Relaxed crystal structures

MnCrF4 (P-1), relaxed in r2SCAN+U:
{"group": "P-1", "cell": {"a": 6.769, "b": 6.774, "c": 3.414, "alpha": 92.25, "beta": 92.26, "gamma": 89.92}, "sites": [["Mn", "1a", 0, 0, 0], ["Mn", "1g", 0, 0.5, 0.5], ["Cr", "1e", 0.5, 0.5, 0], ["Cr", "1f", 0.5, 0, 0.5], ["F", "2i", 0.3031, 0.0056, 0.0553], ["F", "2i", 0.2014, 0.4995, 0.0084], ["F", "2i", -0.0049, 0.1965, 0.5075], ["F", "2i", 0.4922, 0.2977, 0.5592]]}

Cr2V3F12 (P2), relaxed in r2SCAN+U:
{"group": "P2", "cell": {"a": 5.031, "b": 8.605, "c": 4.637, "beta": 90.52}, "sites": [["Cr", "1a", 0, 0, 0], ["Cr", "1c", 0.5, 0.5107, 0], ["V", "1b", 0, 0.3567, 0.5], ["V", "1d", 0.5, 0.1688, 0.5], ["V", "1d", 0.5, 0.8212, 0.5], ["F", "2e", 0.6821, 0.0027, 0.2436], ["F", "2e", 0.1567, 0.1681, 0.2451], ["F", "2e", 0.1677, 0.8563, 0.2387], ["F", "2e", 0.1944, 0.5007, 0.2343], ["F", "2e", 0.6598, 0.6596, 0.2401], ["F", "2e", 0.659, 0.3409, 0.2435]]}

Cr2VF6 (C2), relaxed in r2SCAN+U:
{"group": "C2", "cell": {"a": 5.608, "b": 8.804, "c": 4.611, "beta": 92.21}, "sites": [["Cr", "2a", 0, 0, 0], ["Cr", "2b", 0, 0.3253, 0.5], ["V", "2b", 0, 0.6662, 0.5], ["F", "4c", 0.1409, 0.4902, 0.2669], ["F", "4c", 0.1596, 0.1619, 0.2652], ["F", "4c", 0.1374, 0.8362, 0.2468]]}

Cr2VF6 (P21/c), relaxed in r2SCAN+U:
{"group": "P2_1/c", "cell": {"a": 8.105, "b": 4.714, "c": 6.041, "beta": 97.06}, "sites": [["V", "2a", 0, 0, 0], ["Cr", "4e", 0.3338, 0.997, 0.7912], ["F", "4e", 0.2145, 0.2344, -0.0094], ["F", "4e", 0.1129, 0.7803, 0.7483], ["F", "4e", 0.5423, 0.2253, 0.8747]]}

Cr2VF6 (C2), relaxed in PBE+U:
{"group": "C2", "cell": {"a": 5.73, "b": 8.914, "c": 4.733, "beta": 92.93}, "sites": [["Cr", "2a", 0, 0, 0], ["Cr", "2b", 0, 0.3263, 0.5], ["V", "2b", 0, 0.6671, 0.5], ["F", "4c", 0.136, 0.4913, 0.2704], ["F", "4c", 0.1565, 0.1629, 0.2669], ["F", "4c", 0.1336, 0.8368, 0.2483]]}
